Relaxed surfaces of Zr8C4N3 (C2/m)

Miller indices refer to the conventional cell with roughly a = 9.2 Å, b = 9.2 Å, c = 6.5 Å, beta = 134.9°. A slab's termination, or an adsorbate's site, needn't be the most stable one. Unless it was free, the lattice is the bulk crystal's, which may come from another functional.

A (001) slab with CN3Zr4 beyond the crystal's formula (C9N9Zr20), relaxed in PBEsol:
38
Lattice="6.5308 0 0 -0.0056 6.5308 0 0 0 24.3725" pbc="T T F"
N 1.643 1.644 7.532
C 4.88 4.884 7.514
N 4.878 1.646 7.566
Zr 3.264 3.266 7.596
N 1.642 4.879 7.566
Zr 6.524 3.265 7.667
Zr 3.26 6.527 7.667
Zr 6.522 6.527 7.662
C 6.527 3.267 9.827
C 3.261 6.53 9.827
C 0 0 9.875
Zr 1.597 1.598 9.895
Zr 4.939 1.59 9.912
Zr 1.585 4.94 9.912
Zr 4.927 4.931 9.91
Zr 0.004 0.004 12.12
Zr 3.26 0.01 12.186
C 1.633 1.635 12.186
N 4.899 1.635 12.186
Zr 0.007 3.26 12.186
N 1.631 4.9 12.186
N 4.896 4.9 12.186
Zr 3.263 3.266 12.253
C 3.27 0.003 14.545
Zr 1.67 1.671 14.477
Zr 4.859 1.68 14.46
C 0 3.27 14.545
C 3.266 3.269 14.498
Zr 1.676 4.86 14.46
Zr 4.865 4.87 14.462
Zr 3.274 0.004 16.705
Zr 0.001 3.274 16.705
Zr 3.27 3.273 16.71
Zr 0.003 0.003 16.776
N 1.624 1.625 16.84
N 4.92 1.623 16.806
N 1.619 4.921 16.806
C 4.912 4.916 16.858

A (001) slab with N6Zr8 beyond the crystal's formula (C16N18Zr40), relaxed in PBEsol:
74
Lattice="9.232 0 0 0 9.24 0 0 0 24.3725" pbc="T T F"
N 2.301 0 7.528
N 4.635 2.252 7.547
N 9.21 2.31 7.541
C 2.292 4.62 7.494
N 6.938 4.62 7.544
N 9.21 6.93 7.541
N 4.635 6.988 7.547
Zr 4.451 0 7.598
Zr 0.035 4.62 7.617
Zr 0.118 0 7.653
Zr 2.288 2.351 7.668
Zr 6.92 2.436 7.672
Zr 4.573 4.62 7.668
Zr 6.92 6.804 7.672
Zr 2.288 6.889 7.668
C 2.302 2.317 9.841
C 6.919 2.304 9.827
C 2.302 6.923 9.841
C 6.919 6.936 9.827
Zr 2.263 0 9.903
C 9.229 0 9.87
Zr 9.222 2.248 9.906
Zr 4.612 2.363 9.908
Zr 2.351 4.62 9.92
C 4.606 4.62 9.887
Zr 6.867 4.62 9.92
Zr 4.612 6.877 9.908
Zr 9.222 6.992 9.906
Zr 6.966 0 9.954
Zr 0.017 0 12.108
Zr 4.615 4.62 12.122
C 2.311 0 12.186
N 6.927 0 12.186
N 0.008 2.31 12.185
Zr 2.311 2.308 12.186
N 4.614 2.31 12.187
Zr 6.927 2.329 12.186
N 2.311 4.62 12.186
C 6.927 4.62 12.186
N 0.008 6.93 12.185
Zr 2.311 6.932 12.186
N 4.614 6.93 12.187
Zr 6.927 6.911 12.186
Zr 4.605 0 12.265
Zr 0.007 4.62 12.251
Zr 6.888 0 14.418
Zr 2.359 0 14.47
C 4.625 0 14.502
Zr 4.632 2.248 14.466
C 2.32 2.317 14.532
C 6.935 2.304 14.545
Zr 0.01 2.363 14.465
C 0.016 4.62 14.486
Zr 2.271 4.62 14.452
Zr 6.987 4.62 14.453
Zr 0.01 6.877 14.465
C 2.32 6.923 14.532
C 6.935 6.936 14.545
Zr 4.632 6.992 14.466
Zr 4.504 0 16.719
Zr 2.334 2.351 16.704
Zr 6.934 2.436 16.7
Zr 0.049 4.62 16.705
Zr 6.934 6.804 16.7
Zr 2.334 6.889 16.704
Zr 0.171 0 16.775
N 2.321 0 16.845
N 4.643 2.31 16.832
N 9.219 2.252 16.826
Zr 4.587 4.62 16.756
N 6.916 4.62 16.828
N 4.643 6.93 16.832
N 9.219 6.988 16.826
C 2.33 4.62 16.879

A (001) slab with C2N4Zr8 beyond the crystal's formula (C18N16Zr40), relaxed in PBEsol:
74
Lattice="6.5308 0 0 0.0113 13.0616 0 0 0 24.3725" pbc="T T F"
N 1.636 1.63 7.544
C 4.889 1.62 7.539
N 1.656 4.882 7.528
C 4.912 8.177 7.496
N 4.878 11.408 7.543
Zr 6.473 0.083 7.644
Zr 3.259 3.289 7.609
N 4.887 4.877 7.554
N 1.676 8.202 7.552
Zr 3.357 9.685 7.567
Zr 3.323 0.068 7.666
Zr 0.01 3.286 7.678
Zr 0.019 6.497 7.667
Zr 3.273 6.488 7.671
Zr 6.495 9.72 7.661
C 3.264 0.002 9.836
C 0.004 3.264 9.841
C 3.278 6.521 9.835
C 0.016 9.789 9.828
C 6.529 0.004 9.877
Zr 1.599 1.586 9.912
Zr 4.932 1.6 9.928
Zr 1.605 4.928 9.905
Zr 4.949 4.937 9.923
C 0.012 6.523 9.881
Zr 1.6 8.121 9.904
Zr 4.943 8.123 9.92
Zr 1.612 11.462 9.932
Zr 4.952 11.467 9.885
Zr 0.013 6.531 12.114
Zr 6.534 13.06 12.12
N 1.634 1.631 12.189
N 4.907 1.633 12.195
Zr 0.014 3.272 12.187
C 1.639 4.896 12.186
N 4.904 4.896 12.186
Zr 3.264 6.52 12.185
N 1.644 8.161 12.184
N 4.901 8.159 12.177
Zr 0.013 9.802 12.185
C 1.645 11.427 12.186
N 4.91 11.427 12.186
Zr 3.277 13.052 12.188
Zr 3.265 3.261 12.259
Zr 3.286 9.794 12.253
Zr 4.86 4.855 14.449
Zr 4.877 8.192 14.445
Zr 1.677 11.392 14.441
C 3.262 0.003 14.545
Zr 1.678 1.671 14.468
Zr 4.866 1.669 14.452
C 3.266 3.27 14.492
C 6.531 3.271 14.537
Zr 1.673 4.864 14.468
C 3.274 6.528 14.532
Zr 1.679 8.206 14.461
C 0.014 9.79 14.537
C 3.28 9.788 14.496
Zr 4.868 11.387 14.487
Zr 3.313 0.072 16.711
Zr 0.005 3.304 16.701
Zr 3.259 3.295 16.705
Zr 3.268 6.506 16.695
Zr 3.335 9.709 16.729
Zr 6.486 9.724 16.707
Zr 6.451 0.107 16.806
N 1.602 1.59 16.82
N 1.622 4.91 16.844
N 4.922 4.915 16.818
Zr 0.019 6.503 16.764
N 1.642 8.162 16.829
C 4.92 8.172 16.834
N 4.942 11.446 16.829
C 4.897 1.615 16.876

A (001) slab with C3N6Zr12 beyond the crystal's formula (C7N9Zr20), relaxed in PBEsol:
36
Lattice="6.5308 0 0 -0.0056 6.5308 0 0 0 24.3725" pbc="T T F"
N 1.63 1.631 7.546
N 4.875 1.654 7.523
N 1.65 4.876 7.523
Zr 3.177 3.179 7.611
Zr 3.198 0.048 7.68
Zr 0.062 0.062 7.661
Zr 0.045 3.198 7.68
C 6.516 3.264 9.842
C 3.259 6.519 9.842
Zr 1.596 1.597 9.919
Zr 4.926 1.587 9.9
Zr 1.583 4.928 9.9
Zr 4.918 4.922 9.944
C 6.52 6.526 9.881
Zr 0.009 0.009 12.107
Zr 3.262 0.007 12.186
C 1.633 1.635 12.186
N 4.899 1.635 12.186
Zr 0.005 3.262 12.186
N 1.631 4.9 12.186
N 4.896 4.9 12.186
Zr 3.258 3.261 12.265
Zr 4.874 4.879 14.429
C 3.281 0.005 14.53
Zr 1.671 1.672 14.454
Zr 4.871 1.682 14.473
C 0.002 3.281 14.53
C 3.272 3.275 14.492
Zr 1.678 4.873 14.473
Zr 3.222 0.071 16.692
Zr 0.069 3.222 16.692
Zr 3.204 3.207 16.711
Zr 0.09 0.09 16.761
N 1.637 1.638 16.826
N 4.923 1.616 16.849
N 1.611 4.924 16.849

A (001) slab with N4Zr8 beyond the crystal's formula (C16N16Zr40), relaxed in PBEsol:
72
Lattice="9.232 0 0 0 9.24 0 0 0 24.3725" pbc="T T F"
N 2.31 0.012 7.525
N 4.615 2.304 7.546
N 9.21 2.308 7.535
C 2.307 4.635 7.486
N 6.946 4.615 7.531
N 0.002 6.915 7.546
Zr 4.455 0.171 7.579
Zr 4.574 4.496 7.646
Zr 0.029 4.581 7.634
Zr 0.108 0.049 7.662
Zr 2.247 2.352 7.68
Zr 6.97 2.434 7.678
Zr 7.056 6.804 7.656
Zr 2.172 6.896 7.656
C 6.919 2.303 9.838
C 2.307 6.93 9.833
C 6.918 6.94 9.813
Zr 2.265 0.007 9.895
C 9.227 0.008 9.883
C 2.294 2.326 9.859
Zr 9.22 2.259 9.93
Zr 4.607 2.359 9.918
Zr 2.347 4.629 9.915
C 4.606 4.621 9.885
Zr 6.872 4.625 9.909
Zr 4.616 6.885 9.935
Zr 9.224 6.993 9.924
Zr 6.952 9.236 9.937
Zr 4.621 4.609 12.121
Zr 0.013 9.238 12.108
C 2.311 0 12.186
N 6.927 0 12.186
N 0.005 2.318 12.211
Zr 2.31 2.302 12.186
N 4.615 2.302 12.186
Zr 6.925 2.326 12.193
N 2.311 4.62 12.186
C 6.927 4.62 12.186
N 0.007 6.938 12.186
Zr 2.312 6.938 12.186
N 4.617 6.922 12.161
Zr 6.929 6.914 12.179
Zr 4.608 0.002 12.264
Zr 0 4.631 12.252
Zr 6.902 0.004 14.435
Zr 4.63 2.247 14.448
Zr 0.006 2.355 14.437
Zr 4.634 6.981 14.442
C 2.315 2.31 14.539
C 0.015 4.619 14.488
Zr 2.275 4.611 14.457
Zr 6.982 4.615 14.463
Zr 0.014 6.881 14.455
C 2.328 6.914 14.514
C 6.935 6.936 14.534
Zr 2.357 9.233 14.478
C 4.627 9.232 14.489
C 6.936 2.3 14.56
Zr 2.45 2.344 16.717
Zr 6.798 2.436 16.716
Zr 0.048 4.744 16.727
Zr 4.593 4.659 16.739
Zr 6.884 6.806 16.694
Zr 2.375 6.888 16.692
Zr 4.514 9.191 16.711
N 4.62 2.325 16.826
N 6.907 4.625 16.841
N 0.007 6.936 16.826
N 4.644 6.932 16.837
Zr 0.167 9.069 16.794
N 2.312 9.228 16.848
C 2.315 4.605 16.886

A (001) slab with N6Zr8 beyond the crystal's formula (C16N18Zr40), relaxed in PBEsol:
74
Lattice="6.5308 0 0 0.0113 13.0616 0 0 0 24.3725" pbc="T T F"
N 1.637 4.901 7.529
C 4.887 8.193 7.522
N 1.635 1.644 7.593
C 4.905 1.655 7.55
N 4.898 4.895 7.568
N 1.664 8.207 7.576
Zr 3.277 9.789 7.578
N 1.664 11.415 7.551
N 4.89 11.415 7.584
Zr 3.272 0.011 7.683
Zr 0.009 0.052 7.672
Zr 3.268 3.29 7.672
Zr 6.529 3.294 7.685
Zr 3.269 6.537 7.665
Zr 6.527 6.498 7.673
Zr 6.536 9.803 7.674
C 3.268 6.529 9.849
C 0.01 9.795 9.829
C 0.004 0.007 9.872
C 3.272 0.011 9.867
Zr 1.635 1.567 9.921
Zr 4.905 1.583 9.92
Zr 1.642 4.959 9.891
Zr 4.894 4.98 9.919
C 6.534 6.532 9.879
Zr 1.6 8.116 9.91
Zr 4.933 8.128 9.909
Zr 1.612 11.471 9.895
Zr 4.953 11.481 9.91
Zr 0.007 0.008 12.132
Zr 3.264 0 12.125
Zr 0.009 6.514 12.118
N 1.636 1.631 12.186
N 4.902 1.631 12.186
Zr 0.008 3.261 12.247
Zr 3.266 3.253 12.241
C 1.633 4.892 12.167
N 4.902 4.892 12.174
Zr 3.264 6.527 12.195
N 1.642 8.161 12.186
N 4.907 8.161 12.186
Zr 0.02 9.796 12.178
C 1.651 11.431 12.205
N 4.912 11.431 12.199
Zr 3.274 9.809 12.255
Zr 1.638 1.695 14.451
Zr 4.899 1.678 14.452
C 3.268 3.255 14.501
C 6.531 3.251 14.506
Zr 4.861 4.842 14.462
Zr 1.671 4.852 14.477
C 3.274 6.528 14.544
Zr 1.684 8.207 14.462
Zr 4.882 8.195 14.463
C 0.016 9.794 14.524
C 3.281 9.791 14.494
Zr 4.921 11.343 14.454
Zr 1.641 11.364 14.481
Zr 3.263 3.21 16.7
Zr 6.532 3.25 16.689
Zr 3.278 6.52 16.698
Zr 0.014 9.786 16.708
Zr 3.287 9.824 16.699
Zr 0.016 13.033 16.701
Zr 3.285 13.029 16.688
N 1.638 1.617 16.779
C 4.898 1.607 16.822
N 1.62 4.908 16.821
N 4.925 4.908 16.788
Zr 0.007 6.534 16.795
N 1.619 8.116 16.797
N 1.647 11.422 16.844
N 4.917 11.428 16.805
C 4.928 8.13 16.851

A (001) slab with C2N2Zr8 beyond the crystal's formula (C18N14Zr40), relaxed in PBEsol:
72
Lattice="6.5308 0 0 -0.0113 13.0616 0 0 0 24.3725" pbc="T T F"
N 1.641 1.649 7.546
C 4.889 4.885 7.515
N 1.634 11.439 7.542
C 4.873 11.441 7.495
N 4.882 1.651 7.582
Zr 3.262 3.211 7.638
N 1.629 4.882 7.554
Zr 0.006 6.341 7.607
Zr 3.25 6.359 7.639
Zr -0.005 9.976 7.633
Zr 3.237 10.034 7.565
Zr 3.268 0.091 7.699
Zr 6.527 0.066 7.695
Zr 6.522 3.205 7.7
C 3.262 6.526 9.805
C 6.519 9.805 9.795
C 3.265 0.022 9.863
C 6.528 0.021 9.914
Zr 1.598 1.61 9.949
C 6.525 3.261 9.864
Zr 1.594 4.931 9.928
Zr 4.921 4.923 9.921
C 6.524 6.516 9.855
Zr 1.595 8.131 9.881
Zr 4.933 8.121 9.904
Zr 1.578 11.488 9.933
Zr 4.915 11.475 9.924
Zr 4.935 1.6 9.963
Zr 0.001 0.001 12.14
Zr -0.002 6.525 12.097
C 1.629 8.165 12.127
N 4.896 8.161 12.132
Zr 3.263 0.014 12.209
C 1.632 1.635 12.246
N 4.896 1.639 12.241
Zr 0.003 3.265 12.21
N 1.631 4.9 12.186
N 4.896 4.9 12.186
Zr 3.258 6.535 12.162
Zr -0.002 9.786 12.164
Zr 3.26 9.8 12.233
N 1.625 11.431 12.186
N 4.89 11.431 12.186
Zr 3.263 3.275 12.276
Zr 1.667 4.869 14.445
Zr 1.663 8.19 14.424
Zr 4.857 8.201 14.409
Zr 1.671 11.374 14.439
Zr 4.865 11.387 14.448
Zr 1.666 1.669 14.491
Zr 4.859 1.679 14.469
C 3.267 3.285 14.518
Zr 4.871 4.877 14.452
C 3.267 6.539 14.509
C -0.004 9.778 14.509
C 3.264 9.78 14.459
C -0.001 3.274 14.568
C 3.262 13.057 14.577
Zr 0.012 3.441 16.733
Zr -0.001 6.59 16.735
Zr 3.27 6.596 16.673
Zr -0.007 9.709 16.674
Zr 3.265 9.734 16.677
Zr 3.255 12.886 16.739
Zr 3.255 3.459 16.765
N 1.632 4.918 16.818
N 4.91 8.149 16.791
N 1.62 8.152 16.826
N 1.616 11.423 16.831
Zr 0.013 12.828 16.807
C 4.903 4.916 16.857
C 4.908 11.421 16.877
